Relaxed structures: Fm-3m Pt(100) on Cmcm ZrSi2(010)

9 cells of Pt(100) on 5 of ZrSi2(010), with [01-1] along [10-2]; the film is strained by −1.4% and −1.9% in the plane and +2.6% along its normal. The learned potential PET-MAD placed the film on the substrate, for up to three pairs of terminations. DFT then relaxed up to 6 Å on each side of the interface, with the rest of the substrate held and the rest of the film rigid, and the same atoms of each slab alone.

The interface (Pt54Si40Zr20), relaxed in r2SCAN+rVV10:
114
Lattice="-7.3272 3.682 0 -3.6636 -7.3641 0 0 0 38.4" pbc="T T F"
Si -4.582 -5.525 6.705
Si -8.246 -1.843 6.705
Si -4.582 -1.843 6.705
Si -0.919 -1.843 6.705
Si -4.582 1.839 6.705
Zr -10.078 -3.683 7.293
Zr -6.414 -3.683 7.293
Zr -2.751 -3.683 7.293
Zr -6.414 -0.001 7.293
Zr -2.751 -0.001 7.293
Si -6.412 -5.522 9.407
Si -2.748 -5.522 9.407
Si -8.245 -3.681 9.411
Si -4.581 -3.681 9.411
Si -6.412 -1.84 9.407
Si -2.748 -1.84 9.407
Si -8.245 0.001 9.411
Si -4.581 0.001 9.411
Si -0.918 0.001 9.411
Si -6.412 1.842 9.407
Zr -4.58 -5.523 11.558
Zr -8.243 -1.841 11.558
Zr -4.58 -1.841 11.558
Zr -0.916 -1.841 11.558
Zr -4.58 1.841 11.558
Si -10.075 -3.682 12.353
Si -6.411 -3.682 12.353
Si -2.748 -3.682 12.353
Si -6.411 0 12.353
Si -2.748 0 12.353
Si -8.243 -3.682 13.894
Si -4.58 -3.682 13.894
Si -8.243 0 13.894
Si -4.58 0 13.894
Si -0.916 0 13.894
Zr -6.411 -5.523 14.689
Zr -2.748 -5.523 14.689
Zr -6.411 -1.841 14.689
Zr -2.748 -1.841 14.689
Zr -6.411 1.841 14.689
Si -4.57 -5.498 16.838
Si -10.075 -3.682 16.813
Si -6.381 -3.678 16.843
Si -8.239 -1.839 16.84
Si -0.92 -1.842 16.84
Si -2.779 -0.004 16.843
Si -4.59 1.816 16.838
Si -2.747 -3.678 16.855
Si -4.58 -1.841 16.881
Si -6.413 -0.005 16.854
Zr -8.205 -3.718 18.899
Zr -0.955 0.038 18.904
Zr -4.532 -3.688 19.02
Zr -8.242 0 18.971
Zr -4.628 0.005 19.02
Si -10.001 -1.909 19.747
Si -6.481 1.909 19.744
Si -6.414 -5.519 19.877
Si -6.425 -1.915 20.089
Si -2.735 -1.775 20.081
Pt -4.285 -5.791 21.386
Pt -2.56 -3.718 21.418
Pt -8.383 -2.243 21.42
Pt -0.775 -1.451 21.412
Pt -6.597 0.03 21.419
Pt -4.87 2.102 21.386
Pt -6.264 -3.875 21.516
Pt -2.887 0.186 21.5
Pt -4.578 -1.841 21.609
Pt -10.083 -3.679 23.281
Pt -4.124 -3.744 23.675
Pt -6.483 -2.287 23.722
Pt -2.684 -1.381 23.718
Pt -5.041 0.075 23.674
Pt -5.251 -6.223 23.794
Pt -7.59 -4.807 23.798
Pt -8.96 -1.178 23.777
Pt -7.538 1.183 23.775
Pt -3.406 -5.555 25.717
Pt -8.296 -3.02 25.727
Pt -4.584 -1.832 25.717
Pt -0.877 -0.647 25.722
Pt -5.768 1.887 25.717
Pt -5.821 -4.262 25.776
Pt -2.166 -3.086 25.769
Pt -7.005 -0.582 25.771
Pt -3.349 0.598 25.777
Pt -5.196 -6.129 27.764
Pt -7.639 -4.902 27.764
Pt -10.081 -3.674 27.764
Pt -3.975 -3.674 27.764
Pt -6.417 -2.447 27.764
Pt -8.86 -1.219 27.764
Pt -2.754 -1.219 27.764
Pt -5.196 0.008 27.764
Pt -7.639 1.235 27.764
Pt -3.365 -5.515 29.773
Pt -5.807 -4.288 29.773
Pt -8.249 -3.061 29.773
Pt -2.143 -3.061 29.773
Pt -4.586 -1.833 29.773
Pt -7.028 -0.606 29.773
Pt -0.922 -0.606 29.773
Pt -3.365 0.621 29.773
Pt -5.807 1.849 29.773
Pt -5.196 -6.128 31.733
Pt -7.639 -4.901 31.733
Pt -10.081 -3.673 31.733
Pt -3.975 -3.673 31.733
Pt -6.417 -2.446 31.733
Pt -8.86 -1.219 31.733
Pt -2.754 -1.219 31.733
Pt -5.196 0.009 31.733
Pt -7.639 1.236 31.733

The strained slab of Fm-3m Pt(100) alone (Pt54), relaxed in r2SCAN+rVV10:
54
Lattice="-7.3272 3.682 0 -3.6636 -7.3641 0 0 0 23.04" pbc="T T F"
Pt -3.369 -5.51 6.534
Pt -5.811 -4.284 6.534
Pt -8.253 -3.055 6.534
Pt -2.146 -3.055 6.534
Pt -4.59 -1.829 6.533
Pt -7.031 -0.6 6.534
Pt -0.925 -0.6 6.534
Pt -3.369 0.626 6.534
Pt -5.81 1.855 6.534
Pt -5.2 -6.124 8.513
Pt -7.642 -4.896 8.513
Pt -10.084 -3.668 8.513
Pt -3.978 -3.669 8.512
Pt -6.42 -2.442 8.512
Pt -8.863 -1.214 8.512
Pt -2.757 -1.215 8.512
Pt -5.199 0.013 8.512
Pt -7.641 1.241 8.512
Pt -3.367 -5.51 10.514
Pt -5.81 -4.283 10.514
Pt -8.252 -3.055 10.514
Pt -2.146 -3.056 10.514
Pt -4.588 -1.829 10.514
Pt -7.031 -0.601 10.514
Pt -0.925 -0.601 10.514
Pt -3.367 0.626 10.514
Pt -5.81 1.854 10.514
Pt -5.199 -6.124 12.521
Pt -7.641 -4.897 12.521
Pt -10.083 -3.67 12.521
Pt -3.977 -3.67 12.521
Pt -6.42 -2.442 12.521
Pt -8.862 -1.215 12.521
Pt -2.756 -1.215 12.521
Pt -5.199 0.012 12.521
Pt -7.641 1.24 12.521
Pt -3.367 -5.511 14.53
Pt -5.809 -4.284 14.53
Pt -8.252 -3.056 14.53
Pt -2.146 -3.056 14.53
Pt -4.588 -1.829 14.53
Pt -7.031 -0.602 14.53
Pt -0.925 -0.602 14.53
Pt -3.367 0.626 14.53
Pt -5.809 1.853 14.53
Pt -5.199 -6.124 16.49
Pt -7.641 -4.896 16.49
Pt -10.083 -3.669 16.49
Pt -3.977 -3.669 16.49
Pt -6.42 -2.442 16.49
Pt -8.862 -1.214 16.49
Pt -2.756 -1.214 16.49
Pt -5.199 0.013 16.49
Pt -7.641 1.241 16.49

The interface (Pt54Si40Zr20), relaxed in r2SCAN+rVV10:
114
Lattice="-7.3272 3.682 0 -3.6636 -7.3641 0 0 0 38.4" pbc="T T F"
Zr -8.247 -3.683 6.996
Zr -4.583 -3.683 6.996
Zr -8.247 -0.001 6.996
Zr -4.583 -0.001 6.996
Zr -0.92 -0.001 6.996
Si -6.413 -5.526 7.334
Si -2.75 -5.526 7.334
Si -6.413 -1.844 7.334
Si -2.75 -1.844 7.334
Si -6.413 1.838 7.334
Si -4.581 -5.524 9.021
Si -8.244 -1.842 9.021
Si -4.581 -1.842 9.021
Si -0.917 -1.842 9.021
Si -4.581 1.84 9.021
Zr -10.076 -3.684 9.928
Zr -6.413 -3.684 9.928
Zr -2.749 -3.684 9.928
Zr -6.413 -0.002 9.928
Zr -2.749 -0.002 9.928
Si -6.411 -5.523 12.04
Si -2.748 -5.523 12.04
Si -8.243 -3.682 12.042
Si -4.58 -3.682 12.042
Si -6.411 -1.841 12.04
Si -2.748 -1.841 12.04
Si -8.243 0 12.042
Si -4.58 0 12.042
Si -0.916 0 12.042
Si -6.411 1.841 12.04
Zr -4.58 -5.523 14.178
Zr -8.243 -1.841 14.178
Zr -4.58 -1.841 14.178
Zr -0.916 -1.841 14.178
Zr -4.58 1.841 14.178
Si -10.075 -3.682 14.973
Si -6.411 -3.682 14.973
Si -2.748 -3.682 14.973
Si -6.411 0 14.973
Si -2.748 0 14.973
Si -8.235 -3.679 16.49
Si -4.58 -3.682 16.529
Si -8.253 -0.004 16.49
Si -4.578 -0.021 16.488
Si -0.918 0.021 16.487
Zr -6.412 1.841 17.202
Zr -6.403 -5.548 17.359
Zr -10.058 -1.838 17.359
Zr -6.43 -1.845 17.357
Zr -2.756 -1.817 17.36
Si -9.802 -3.762 19.29
Si -0.835 -1.571 19.292
Si -6.684 0.078 19.289
Si -4.658 1.568 19.293
Si -8.243 -1.842 19.474
Si -2.744 0 19.479
Si -4.444 -5.623 19.616
Si -6.517 -3.81 19.607
Si -2.65 -3.541 19.614
Si -4.71 -1.738 19.607
Pt -4.591 -3.678 21.09
Pt -8.365 -4.431 21.169
Pt -0.173 -0.123 21.17
Pt -5.322 0.116 21.168
Pt -8.12 0.745 21.171
Pt -6.085 -6.006 21.449
Pt -9.609 -1.504 21.437
Pt -3.074 -1.363 21.446
Pt -6.899 -2.172 21.451
Pt -6.412 1.843 23.232
Pt -4.055 -5.552 23.459
Pt -6.45 -4.214 23.461
Pt -8.897 -3.079 23.547
Pt -2.716 -3.148 23.461
Pt -5.11 -1.808 23.458
Pt -7.598 -0.595 23.553
Pt -1.513 -0.645 23.555
Pt -3.987 0.648 23.555
Pt -5.807 -6.114 25.525
Pt -8.267 -4.903 25.505
Pt -10.692 -3.698 25.508
Pt -4.583 -3.681 25.475
Pt -7.005 -2.451 25.52
Pt -9.487 -1.229 25.52
Pt -3.357 -1.248 25.525
Pt -5.798 0.019 25.51
Pt -8.224 1.225 25.506
Pt -3.971 -5.523 27.528
Pt -6.413 -4.295 27.528
Pt -8.855 -3.068 27.528
Pt -2.75 -3.068 27.528
Pt -5.192 -1.841 27.528
Pt -7.634 -0.613 27.528
Pt -1.528 -0.613 27.528
Pt -3.971 0.614 27.528
Pt -6.413 1.841 27.528
Pt -5.803 -6.136 29.537
Pt -8.245 -4.909 29.537
Pt -10.688 -3.682 29.537
Pt -4.582 -3.682 29.537
Pt -7.024 -2.454 29.537
Pt -9.466 -1.227 29.537
Pt -3.36 -1.227 29.537
Pt -5.803 0 29.537
Pt -8.245 1.228 29.537
Pt -3.971 -5.522 31.497
Pt -6.413 -4.294 31.497
Pt -8.855 -3.067 31.497
Pt -2.75 -3.067 31.497
Pt -5.192 -1.84 31.497
Pt -7.634 -0.612 31.497
Pt -1.528 -0.612 31.497
Pt -3.971 0.615 31.497
Pt -6.413 1.842 31.497

The interface (Pt54Si40Zr20), relaxed in r2SCAN+rVV10:
114
Lattice="-7.3272 3.682 0 -3.6636 -7.3641 0 0 0 38.4" pbc="T T F"
Si -6.416 -5.528 6.765
Si -2.752 -5.528 6.765
Si -8.241 -3.681 6.766
Si -4.578 -3.681 6.766
Si -6.416 -1.846 6.765
Si -2.752 -1.846 6.765
Si -8.241 0.001 6.766
Si -4.578 0.001 6.766
Si -0.914 0.001 6.766
Si -6.416 1.836 6.765
Zr -4.581 -5.526 8.939
Zr -8.245 -1.844 8.939
Zr -4.581 -1.844 8.939
Zr -0.917 -1.844 8.939
Zr -4.581 1.838 8.939
Si -10.076 -3.684 9.681
Si -6.413 -3.684 9.681
Si -2.749 -3.684 9.681
Si -6.413 -0.002 9.681
Si -2.749 -0.002 9.681
Si -8.243 -3.682 11.239
Si -4.58 -3.682 11.239
Si -8.243 0 11.239
Si -4.58 0 11.239
Si -0.916 0 11.239
Zr -6.411 -5.523 12.034
Zr -2.748 -5.523 12.034
Zr -6.411 -1.841 12.034
Zr -2.748 -1.841 12.034
Zr -6.411 1.841 12.034
Si -4.58 -5.523 14.172
Si -10.075 -3.682 14.171
Si -6.411 -3.682 14.171
Si -2.748 -3.682 14.171
Si -8.243 -1.841 14.172
Si -4.58 -1.841 14.172
Si -0.916 -1.841 14.172
Si -6.411 0 14.171
Si -2.748 0 14.171
Si -4.58 1.841 14.172
Zr -8.247 -3.683 16.321
Zr -4.587 -3.669 16.273
Zr -8.256 -0.012 16.312
Zr -4.574 0 16.304
Zr -0.909 -0.025 16.279
Si -6.398 -1.831 17.149
Si -2.761 -1.843 17.133
Si -6.436 1.827 17.14
Si -6.33 -5.537 17.197
Si -2.822 -5.538 17.238
Si -8.236 -1.839 18.648
Si -4.583 1.815 18.608
Si -0.938 -1.851 18.671
Si -4.586 -1.843 18.689
Zr -6.434 -3.775 19.308
Zr -2.858 -3.723 19.289
Zr -2.654 0.034 19.311
Zr -10.07 -3.646 19.373
Zr -6.411 0.018 19.431
Si -4.647 -5.435 20.527
Pt -1.368 -2.339 21.055
Pt -7.844 -2.222 21.051
Pt -4.235 -1.293 21.066
Pt -5.276 2.477 21.433
Pt -2.999 1.171 21.673
Pt -2.779 -4.635 21.764
Pt -5.489 -3.554 21.788
Pt -0.365 0.03 21.759
Pt -6.482 0.026 21.983
Pt -7.206 -4.233 23.724
Pt -9.521 -2.986 23.67
Pt -3.479 -2.929 23.698
Pt -2.285 -0.604 23.655
Pt -7.158 1.946 23.719
Pt -4.709 -5.453 23.762
Pt -5.922 -1.815 23.776
Pt -8.383 -0.538 23.755
Pt -4.652 0.672 23.765
Pt -2.872 -4.833 25.74
Pt -1.637 -2.372 25.739
Pt -0.414 0.074 25.736
Pt -5.31 2.524 25.749
Pt -5.32 -3.629 25.758
Pt -7.767 -2.385 25.76
Pt -4.082 -1.172 25.756
Pt -6.53 0.073 25.755
Pt -2.856 1.275 25.757
Pt -4.697 -5.458 27.765
Pt -7.139 -4.23 27.765
Pt -9.582 -3.003 27.765
Pt -3.476 -3.003 27.765
Pt -5.918 -1.776 27.765
Pt -8.36 -0.548 27.765
Pt -2.254 -0.548 27.765
Pt -4.697 0.679 27.765
Pt -7.139 1.906 27.765
Pt -2.865 -4.844 29.774
Pt -5.308 -3.617 29.774
Pt -7.75 -2.389 29.774
Pt -1.644 -2.389 29.774
Pt -4.086 -1.162 29.774
Pt -6.529 0.065 29.774
Pt -0.423 0.065 29.774
Pt -2.865 1.293 29.774
Pt -5.308 2.52 29.774
Pt -4.697 -5.457 31.734
Pt -7.139 -4.229 31.734
Pt -9.582 -3.002 31.734
Pt -3.476 -3.002 31.734
Pt -5.918 -1.775 31.734
Pt -8.36 -0.547 31.734
Pt -2.254 -0.547 31.734
Pt -4.697 0.68 31.734
Pt -7.139 1.907 31.734
